Relaxed structures: bilayer ZrTe3

The layers stand free in vacuum.

The bilayer (12 Te and 4 Zr atoms), relaxed in r2SCAN+rVV10:
16
Lattice="3.9526 0 0 0 5.9265 0 0 0 32.4" pbc="T T F"
Te 0.988 2.153 7.749
Te 0.988 5.295 7.778
Zr 2.964 0.77 9.467
Te 2.964 3.729 10.597
Te 0.988 0.772 11.686
Zr 0.988 3.731 12.825
Te 2.964 2.338 14.542
Te 2.964 5.155 14.483
Te 0.988 0.786 17.858
Te 0.988 3.895 17.917
Zr 2.964 5.319 19.575
Te 2.964 2.351 20.714
Te 0.988 5.321 21.803
Zr 0.988 2.353 22.933
Te 2.964 3.755 24.622
Te 2.964 0.971 24.651

One layer alone (6 Te and 2 Zr atoms), relaxed in r2SCAN+rVV10:
8
Lattice="3.9526 0 0 0 5.9265 0 0 0 32.4" pbc="T T F"
Te 0.988 0.776 17.868
Te 0.988 3.917 17.892
Zr 2.964 5.317 19.586
Te 2.964 2.351 20.715
Te 0.988 5.318 21.803
Zr 0.988 2.352 22.933
Te 2.964 3.754 24.626
Te 2.964 0.967 24.65
